Relaxed structures from a DFT study of interstitial N at the 1/2⟨110⟩ 60° dislocation in Ir (Fm-3m)

They can include metastable forms and reference structures, such as a clean host or a free molecule. Learned potentials proposed many of the starting structures, and made any amorphous part.

The defect in the dipole's cell (Ir630N), relaxed in PBEsol with the first 423 atoms held:
631
Lattice="41.2196 0 -0.6772 1.2199 26.5685 0.7014 0 0 8.1259" pbc="T T T"
Ir 24.336 1.26 -0.314
Ir 26.027 3.374 -0.24
Ir 32.51 5.323 -0.163
Ir 27.737 5.492 -0.171
Ir 22.82 5.698 -0.175
Ir 40.429 3.069 -0.131
Ir 37.247 5.254 -0.142
Ir 34.148 7.5 -0.118
Ir 38.822 7.468 -0.115
Ir 29.502 7.641 -0.119
Ir 24.94 7.872 -0.109
Ir 20.484 8.04 -0.073
Ir 35.735 9.694 -0.085
Ir 40.367 9.702 -0.11
Ir 31.114 9.81 -0.072
Ir 26.536 10.019 -0.053
Ir 16.011 7.983 0.024
Ir 21.998 10.23 -0.01
Ir 23.564 12.403 0.025
Ir 17.475 10.246 0.074
Ir 19.005 12.484 0.07
Ir 15.953 14.682 0.139
Ir 20.551 14.695 0.09
Ir 22.118 16.889 0.12
Ir 12.946 10.178 0.213
Ir 14.444 12.432 0.158
Ir 11.351 14.57 0.23
Ir 11.497 7.925 0.259
Ir 9.859 12.287 0.304
Ir 23.893 25.694 0.313
Ir 8.376 9.992 0.387
Ir 5.27 12.09 0.448
Ir 6.76 14.384 0.36
Ir 3.665 16.476 0.445
Ir 2.274 7.549 0.544
Ir 6.922 7.704 0.468
Ir 3.773 9.811 0.503
Ir 2.172 14.21 0.516
Ir 2.463 0.949 0.604
Ir 3.997 3.19 0.607
Ir 0.762 5.301 0.563
Ir 5.506 5.436 0.586
Ir 0.671 11.952 0.553
Ir 7.292 1.122 0.678
Ir 8.803 3.365 0.669
Ir 10.305 5.602 0.677
Ir 12.145 1.304 0.775
Ir 17.028 1.386 0.948
Ir 13.699 3.519 0.879
Ir 21.9 1.357 1.022
Ir 18.641 3.585 1.041
Ir 23.597 3.489 1.104
Ir 15.245 5.711 1.092
Ir 34.88 5.274 1.2
Ir 39.614 5.263 1.228
Ir 30.131 5.398 1.186
Ir 25.317 5.599 1.183
Ir 20.22 5.746 1.175
Ir 36.484 7.469 1.239
Ir 41.159 7.496 1.235
Ir 31.819 7.558 1.235
Ir 27.206 7.746 1.238
Ir 18.258 8.008 1.315
Ir 22.705 7.995 1.259
Ir 38.051 9.682 1.26
Ir 28.818 9.905 1.289
Ir 24.265 10.141 1.319
Ir 3.972 20.985 1.343
Ir 2.131 25.277 1.271
Ir 19.733 10.259 1.379
Ir 25.842 12.299 1.363
Ir 21.284 12.469 1.398
Ir 22.851 14.649 1.43
Ir 5.482 23.209 1.39
Ir 6.988 25.452 1.382
Ir 13.752 7.978 1.495
Ir 15.216 10.219 1.49
Ir 16.726 12.467 1.462
Ir 13.652 14.636 1.533
Ir 18.251 14.704 1.465
Ir 15.171 16.891 1.512
Ir 19.802 16.921 1.481
Ir 12.038 19.034 1.535
Ir 16.707 19.131 1.51
Ir 21.382 19.122 1.511
Ir 8.789 21.141 1.481
Ir 13.537 21.285 1.504
Ir 18.272 21.353 1.531
Ir 10.291 23.387 1.456
Ir 15.081 23.522 1.514
Ir 11.82 25.629 1.454
Ir 12.154 12.372 1.579
Ir 9.054 14.484 1.645
Ir 10.546 16.768 1.584
Ir 7.398 18.868 1.626
Ir 19.867 23.557 1.579
Ir 16.652 25.742 1.564
Ir 21.483 25.749 1.647
Ir 9.222 7.81 1.74
Ir 10.664 10.097 1.656
Ir 7.565 12.187 1.735
Ir 5.95 16.577 1.71
Ir 6.079 9.893 1.807
Ir 4.466 14.286 1.794
Ir 0.049 0.886 1.904
Ir 1.602 3.119 1.934
Ir 3.131 5.362 1.928
Ir 4.603 7.618 1.871
Ir 1.461 9.747 1.895
Ir 2.972 12.011 1.86
Ir 4.875 1.031 1.997
Ir 6.399 3.274 1.99
Ir 7.892 5.521 1.958
Ir 9.719 1.218 2.072
Ir 11.224 3.461 2.081
Ir 14.583 1.353 2.225
Ir 19.468 1.397 2.347
Ir 16.165 3.555 2.34
Ir 12.782 5.647 2.277
Ir 24.336 1.26 2.395
Ir 21.138 3.581 2.435
Ir 26.027 3.374 2.469
Ir 32.51 5.323 2.546
Ir 27.737 5.492 2.538
Ir 17.706 5.741 2.507
Ir 22.82 5.698 2.534
Ir 40.429 3.069 2.577
Ir 37.247 5.254 2.567
Ir 34.148 7.5 2.59
Ir 38.822 7.468 2.594
Ir 29.502 7.641 2.589
Ir 24.94 7.872 2.6
Ir 20.484 8.04 2.636
Ir 35.735 9.694 2.624
Ir 40.367 9.702 2.598
Ir 31.114 9.81 2.636
Ir 16.011 7.983 2.732
Ir 26.536 10.019 2.656
Ir 21.998 10.23 2.698
Ir 23.564 12.403 2.733
Ir 3.046 23.114 2.665
Ir 4.559 25.355 2.693
Ir 17.475 10.246 2.783
Ir 19.005 12.484 2.778
Ir 15.953 14.682 2.848
Ir 20.551 14.695 2.799
Ir 17.486 16.921 2.847
Ir 22.118 16.889 2.828
Ir 6.395 21.055 2.807
Ir 11.166 21.22 2.848
Ir 7.888 23.301 2.78
Ir 12.688 23.464 2.837
Ir 9.407 25.544 2.772
Ir 12.946 10.178 2.922
Ir 14.444 12.432 2.867
Ir 11.351 14.57 2.938
Ir 12.857 16.839 2.896
Ir 9.711 18.96 2.923
Ir 14.371 19.093 2.871
Ir 19.045 19.142 2.863
Ir 15.905 21.333 2.87
Ir 20.639 21.343 2.898
Ir 17.475 23.554 2.904
Ir 14.233 25.7 2.857
Ir 11.497 7.925 2.968
Ir 9.859 12.287 3.013
Ir 8.244 16.68 2.993
Ir 22.258 23.529 2.953
Ir 23.893 25.694 3.022
Ir 19.07 25.762 2.969
Ir 8.376 9.992 3.096
Ir 6.76 14.384 3.069
Ir 5.106 18.754 3.079
Ir 6.922 7.704 3.177
Ir 3.773 9.811 3.212
Ir 5.27 12.09 3.156
Ir 2.172 14.21 3.225
Ir 3.665 16.476 3.154
Ir 2.463 0.949 3.312
Ir 3.997 3.19 3.316
Ir 0.762 5.301 3.272
Ir 5.506 5.436 3.295
Ir 2.274 7.549 3.253
Ir 0.671 11.952 3.262
Ir 7.292 1.122 3.386
Ir 8.803 3.365 3.377
Ir 10.305 5.602 3.386
Ir 12.145 1.304 3.484
Ir 13.699 3.519 3.587
Ir 17.028 1.386 3.657
Ir 21.9 1.357 3.731
Ir 18.641 3.585 3.749
Ir 23.597 3.489 3.813
Ir 15.245 5.711 3.801
Ir 34.88 5.274 3.908
Ir 39.614 5.263 3.937
Ir 30.131 5.398 3.894
Ir 25.317 5.599 3.892
Ir 20.22 5.746 3.883
Ir 36.484 7.469 3.947
Ir 41.159 7.496 3.944
Ir 31.819 7.558 3.943
Ir 27.206 7.746 3.947
Ir 18.258 8.008 4.023
Ir 22.705 7.995 3.968
Ir 38.051 9.682 3.968
Ir 28.818 9.905 3.998
Ir 24.265 10.141 4.028
Ir 2.131 25.277 3.98
Ir 19.733 10.259 4.088
Ir 25.842 12.299 4.071
Ir 21.284 12.469 4.106
Ir 22.851 14.649 4.139
Ir 3.972 20.985 4.051
Ir 5.482 23.209 4.098
Ir 6.988 25.452 4.091
Ir 13.752 7.978 4.203
Ir 15.216 10.219 4.199
Ir 16.726 12.467 4.17
Ir 13.652 14.636 4.241
Ir 18.251 14.704 4.174
Ir 15.171 16.891 4.221
Ir 19.802 16.921 4.19
Ir 12.038 19.034 4.244
Ir 16.707 19.132 4.218
Ir 21.382 19.122 4.219
Ir 8.789 21.141 4.19
Ir 13.537 21.285 4.213
Ir 18.272 21.353 4.239
Ir 10.291 23.387 4.164
Ir 15.081 23.522 4.222
Ir 11.82 25.629 4.163
Ir 12.154 12.372 4.288
Ir 10.546 16.768 4.292
Ir 7.398 18.868 4.335
Ir 19.867 23.557 4.287
Ir 16.652 25.742 4.273
Ir 9.222 7.81 4.449
Ir 10.664 10.097 4.365
Ir 7.565 12.187 4.444
Ir 9.054 14.484 4.353
Ir 5.95 16.577 4.419
Ir 21.483 25.749 4.355
Ir 6.079 9.893 4.516
Ir 4.466 14.286 4.503
Ir 0.049 0.886 4.613
Ir 1.602 3.119 4.642
Ir 3.131 5.362 4.637
Ir 4.603 7.618 4.579
Ir 1.461 9.747 4.604
Ir 2.972 12.011 4.569
Ir 4.875 1.031 4.705
Ir 6.399 3.274 4.699
Ir 7.892 5.521 4.667
Ir 9.719 1.218 4.78
Ir 11.224 3.461 4.79
Ir 14.583 1.353 4.933
Ir 16.165 3.555 5.048
Ir 12.782 5.647 4.985
Ir 24.336 1.26 5.103
Ir 19.468 1.397 5.056
Ir 21.138 3.581 5.144
Ir 26.027 3.374 5.178
Ir 27.737 5.492 5.246
Ir 17.706 5.741 5.216
Ir 22.82 5.698 5.243
Ir 40.429 3.069 5.286
Ir 32.51 5.323 5.254
Ir 37.247 5.254 5.275
Ir 34.148 7.5 5.299
Ir 38.822 7.468 5.302
Ir 29.502 7.641 5.298
Ir 24.94 7.872 5.308
Ir 20.484 8.04 5.344
Ir 35.735 9.694 5.333
Ir 40.367 9.702 5.307
Ir 31.114 9.81 5.345
Ir 16.011 7.983 5.441
Ir 26.536 10.019 5.365
Ir 21.998 10.23 5.407
Ir 23.564 12.403 5.442
Ir 3.046 23.114 5.374
Ir 4.559 25.355 5.402
Ir 17.475 10.246 5.492
Ir 19.005 12.484 5.487
Ir 20.551 14.695 5.508
Ir 22.118 16.889 5.537
Ir 6.395 21.055 5.516
Ir 7.888 23.301 5.489
Ir 12.688 23.464 5.546
Ir 9.407 25.544 5.481
Ir 12.946 10.178 5.63
Ir 14.444 12.432 5.576
Ir 11.351 14.57 5.647
Ir 15.953 14.682 5.556
Ir 12.857 16.839 5.605
Ir 17.486 16.921 5.556
Ir 9.711 18.96 5.631
Ir 14.371 19.093 5.58
Ir 19.045 19.142 5.572
Ir 11.166 21.22 5.557
Ir 15.905 21.333 5.579
Ir 20.639 21.343 5.607
Ir 17.475 23.554 5.613
Ir 14.233 25.7 5.565
Ir 11.497 7.925 5.676
Ir 9.859 12.287 5.722
Ir 8.244 16.68 5.702
Ir 22.258 23.529 5.662
Ir 23.893 25.694 5.73
Ir 19.07 25.762 5.678
Ir 8.376 9.992 5.804
Ir 6.76 14.384 5.778
Ir 5.106 18.754 5.788
Ir 6.922 7.704 5.885
Ir 3.773 9.811 5.921
Ir 5.27 12.09 5.865
Ir 2.172 14.21 5.933
Ir 3.665 16.476 5.862
Ir 2.463 0.949 6.021
Ir 3.997 3.19 6.024
Ir 0.762 5.301 5.981
Ir 5.506 5.436 6.003
Ir 2.274 7.549 5.961
Ir 0.671 11.952 5.971
Ir 7.292 1.122 6.095
Ir 8.803 3.365 6.086
Ir 10.305 5.602 6.094
Ir 12.145 1.304 6.192
Ir 13.699 3.519 6.296
Ir 17.028 1.386 6.366
Ir 21.9 1.357 6.439
Ir 23.597 3.489 6.521
Ir 18.641 3.585 6.458
Ir 15.245 5.711 6.509
Ir 34.88 5.274 6.617
Ir 39.614 5.263 6.645
Ir 30.131 5.398 6.603
Ir 25.317 5.599 6.6
Ir 20.22 5.746 6.592
Ir 36.484 7.469 6.656
Ir 41.159 7.496 6.652
Ir 31.819 7.558 6.652
Ir 27.206 7.746 6.655
Ir 18.258 8.008 6.732
Ir 22.705 7.995 6.677
Ir 38.051 9.682 6.677
Ir 28.818 9.905 6.707
Ir 24.265 10.141 6.737
Ir 2.131 25.277 6.689
Ir 19.733 10.259 6.796
Ir 25.842 12.299 6.78
Ir 21.284 12.469 6.815
Ir 22.851 14.649 6.848
Ir 3.972 20.985 6.76
Ir 5.482 23.209 6.807
Ir 6.988 25.452 6.799
Ir 13.752 7.978 6.912
Ir 15.216 10.219 6.908
Ir 16.726 12.467 6.879
Ir 18.251 14.704 6.882
Ir 15.171 16.891 6.929
Ir 19.802 16.921 6.899
Ir 16.707 19.132 6.927
Ir 21.382 19.122 6.928
Ir 8.789 21.141 6.899
Ir 13.537 21.285 6.922
Ir 18.272 21.353 6.948
Ir 10.291 23.387 6.873
Ir 15.081 23.522 6.931
Ir 11.82 25.629 6.871
Ir 12.154 12.372 6.997
Ir 13.652 14.636 6.95
Ir 10.546 16.768 7.001
Ir 7.398 18.868 7.043
Ir 12.038 19.034 6.952
Ir 19.867 23.557 6.996
Ir 16.652 25.742 6.982
Ir 10.664 10.097 7.074
Ir 9.054 14.484 7.062
Ir 5.95 16.577 7.128
Ir 21.483 25.749 7.064
Ir 9.222 7.81 7.158
Ir 6.079 9.893 7.224
Ir 7.565 12.187 7.153
Ir 4.466 14.286 7.211
Ir 0.049 0.886 7.322
Ir 3.131 5.362 7.346
Ir 4.603 7.618 7.288
Ir 1.461 9.747 7.313
Ir 2.972 12.011 7.277
Ir 4.875 1.031 7.414
Ir 1.602 3.119 7.351
Ir 6.399 3.274 7.407
Ir 7.892 5.521 7.376
Ir 9.719 1.218 7.489
Ir 11.224 3.461 7.498
Ir 14.583 1.353 7.642
Ir 12.782 5.647 7.694
Ir 19.468 1.397 7.765
Ir 16.165 3.555 7.757
Ir 21.138 3.581 7.852
Ir 17.706 5.741 7.925
Ir 3.046 23.114 8.083
Ir 4.559 25.355 8.11
Ir 6.395 21.055 8.225
Ir 7.888 23.301 8.198
Ir 9.407 25.544 8.19
Ir 12.857 16.839 8.313
Ir 17.486 16.921 8.265
Ir 9.711 18.96 8.34
Ir 14.371 19.093 8.289
Ir 19.045 19.142 8.28
Ir 11.166 21.22 8.266
Ir 15.905 21.333 8.287
Ir 20.639 21.343 8.316
Ir 12.688 23.464 8.254
Ir 17.475 23.554 8.321
Ir 14.233 25.7 8.274
Ir 8.244 16.68 8.411
Ir 22.258 23.529 8.371
Ir 19.07 25.762 8.387
Ir 5.106 18.754 8.497
Ir 34.02 0.865 -0.256
Ir 29.185 1.05 -0.294
Ir 38.85 0.856 -0.183
Ir 35.642 3.055 -0.19
Ir 30.857 3.166 -0.221
Ir 37.293 11.897 -0.064
Ir 38.824 14.129 -0.055
Ir 40.341 16.371 -0.078
Ir 41.81 18.616 -0.066
Ir 32.692 11.981 -0.033
Ir 28.117 12.182 -0.007
Ir 34.263 14.154 -0.001
Ir 29.707 14.35 0.034
Ir 35.824 16.335 0.025
Ir 25.143 14.568 0.063
Ir 31.286 16.51 0.079
Ir 26.724 16.738 0.107
Ir 32.87 18.645 0.146
Ir 37.317 18.595 0.096
Ir 28.337 18.907 0.156
Ir 23.71 19.072 0.158
Ir 35.244 20.861 0.228
Ir 30.095 21.049 0.223
Ir 25.362 21.24 0.205
Ir 40.278 20.882 0.292
Ir 31.87 23.184 0.3
Ir 27.044 23.384 0.269
Ir 28.725 25.505 0.34
Ir 36.845 23.009 0.354
Ir 38.471 25.214 0.441
Ir 33.597 25.266 0.371
Ir 41.802 23.075 0.484
Ir 36.43 0.842 1.126
Ir 31.613 0.931 1.08
Ir 26.763 1.155 1.053
Ir 33.252 3.094 1.147
Ir 28.447 3.269 1.122
Ir 38.032 3.047 1.19
Ir 33.421 9.736 1.276
Ir 34.992 11.92 1.308
Ir 39.591 11.912 1.265
Ir 30.4 12.072 1.334
Ir 36.544 14.12 1.332
Ir 41.105 14.156 1.253
Ir 38.086 16.349 1.333
Ir 31.983 14.235 1.373
Ir 27.428 14.466 1.405
Ir 33.556 16.393 1.41
Ir 29.01 16.631 1.448
Ir 39.56 18.608 1.388
Ir 24.424 16.826 1.468
Ir 35.096 18.559 1.467
Ir 30.619 18.793 1.502
Ir 26.031 18.997 1.512
Ir 32.536 20.934 1.579
Ir 37.829 20.864 1.594
Ir 27.703 21.151 1.565
Ir 22.998 21.306 1.555
Ir 29.447 23.282 1.633
Ir 24.645 23.469 1.614
Ir 34.336 23.02 1.668
Ir 31.146 25.404 1.707
Ir 26.305 25.607 1.683
Ir 2.842 18.651 1.847
Ir 39.343 23.048 1.759
Ir 36.03 25.208 1.755
Ir 1.387 16.407 1.884
Ir 40.918 25.245 1.856
Ir 29.185 1.05 2.422
Ir 1.516 20.935 2.445
Ir 34.02 0.864 2.453
Ir 38.85 0.856 2.524
Ir 35.642 3.055 2.519
Ir 30.856 3.168 2.487
Ir 37.293 11.897 2.644
Ir 40.341 16.372 2.631
Ir 41.811 18.618 2.644
Ir 32.692 11.98 2.675
Ir 28.117 12.181 2.701
Ir 38.824 14.128 2.652
Ir 34.263 14.156 2.712
Ir 29.706 14.351 2.745
Ir 35.825 16.336 2.731
Ir 25.142 14.568 2.772
Ir 31.284 16.508 2.786
Ir 26.724 16.738 2.814
Ir 32.872 18.637 2.822
Ir 37.318 18.591 2.79
Ir 28.338 18.906 2.866
Ir 23.711 19.072 2.867
Ir 35.241 20.851 2.913
Ir 30.093 21.044 2.911
Ir 25.361 21.241 2.92
Ir 40.288 20.88 2.986
Ir 31.867 23.181 2.996
Ir 27.043 23.384 2.979
Ir 28.725 25.505 3.048
Ir 36.847 23.002 3.059
Ir 38.471 25.213 3.145
Ir 33.599 25.259 3.084
Ir 41.799 23.078 3.188
Ir 36.43 0.843 3.834
Ir 31.61 0.938 3.788
Ir 26.762 1.154 3.762
Ir 28.447 3.268 3.832
Ir 38.034 3.049 3.898
Ir 33.253 3.094 3.855
Ir 33.42 9.737 3.985
Ir 34.991 11.921 4.016
Ir 39.591 11.912 3.974
Ir 30.4 12.07 4.041
Ir 36.547 14.115 4.04
Ir 41.104 14.157 3.961
Ir 38.083 16.35 4.041
Ir 31.981 14.236 4.082
Ir 27.426 14.466 4.112
Ir 33.549 16.393 4.119
Ir 39.556 18.611 4.094
Ir 29.011 16.628 4.159
Ir 24.426 16.826 4.177
Ir 35.113 18.53 4.151
Ir 30.611 18.774 4.212
Ir 26.031 18.998 4.222
Ir 32.485 20.98 4.183
Ir 37.867 20.86 4.296
Ir 27.741 21.154 4.271
Ir 22.998 21.306 4.263
Ir 29.454 23.281 4.343
Ir 24.644 23.469 4.323
Ir 34.388 23.025 4.378
Ir 31.15 25.396 4.411
Ir 26.305 25.607 4.392
Ir 39.358 23.055 4.463
Ir 36.038 25.209 4.464
Ir 1.387 16.407 4.593
Ir 2.84 18.652 4.558
Ir 40.923 25.249 4.564
Ir 29.189 1.044 5.127
Ir 34.019 0.867 5.161
Ir 38.858 0.862 5.234
Ir 35.643 3.055 5.227
Ir 30.856 3.167 5.196
Ir 1.488 20.935 5.15
Ir 40.34 16.373 5.34
Ir 37.292 11.899 5.353
Ir 32.691 11.981 5.384
Ir 28.117 12.18 5.41
Ir 34.265 14.149 5.419
Ir 38.824 14.13 5.362
Ir 35.824 16.335 5.442
Ir 41.809 18.617 5.353
Ir 29.697 14.327 5.451
Ir 25.143 14.569 5.481
Ir 31.275 16.488 5.496
Ir 26.725 16.739 5.523
Ir 32.896 18.619 5.538
Ir 37.32 18.585 5.501
Ir 28.335 18.902 5.573
Ir 23.713 19.073 5.576
N 33.614 20.447 5.646
Ir 35.524 20.829 5.634
Ir 30.105 21.045 5.631
Ir 25.365 21.241 5.625
Ir 40.269 20.881 5.704
Ir 31.88 23.187 5.704
Ir 27.041 23.383 5.687
Ir 36.918 23.047 5.778
Ir 33.6 25.265 5.787
Ir 28.724 25.504 5.757
Ir 41.794 23.078 5.898
Ir 38.496 25.232 5.857
Ir 36.433 0.845 6.544
Ir 31.61 0.938 6.496
Ir 26.762 1.154 6.47
Ir 28.446 3.268 6.54
Ir 38.034 3.049 6.608
Ir 33.253 3.093 6.564
Ir 33.42 9.736 6.693
Ir 34.991 11.921 6.725
Ir 39.591 11.912 6.682
Ir 41.104 14.157 6.67
Ir 30.399 12.068 6.751
Ir 36.547 14.114 6.75
Ir 31.98 14.234 6.79
Ir 27.427 14.468 6.824
Ir 38.083 16.35 6.751
Ir 33.547 16.396 6.829
Ir 39.555 18.61 6.81
Ir 29.011 16.628 6.866
Ir 24.426 16.826 6.886
Ir 35.116 18.53 6.903
Ir 30.614 18.777 6.918
Ir 26.031 18.998 6.929
Ir 37.854 20.863 7.015
Ir 27.742 21.155 6.986
Ir 22.999 21.306 6.972
Ir 29.454 23.282 7.049
Ir 24.644 23.469 7.031
Ir 32.498 21.012 7.117
Ir 34.375 23.044 7.092
Ir 31.151 25.396 7.127
Ir 26.304 25.607 7.099
Ir 39.347 23.053 7.181
Ir 36.041 25.213 7.169
Ir 1.387 16.406 7.301
Ir 2.84 18.652 7.266
Ir 40.919 25.246 7.275
Ir 1.487 20.934 7.856
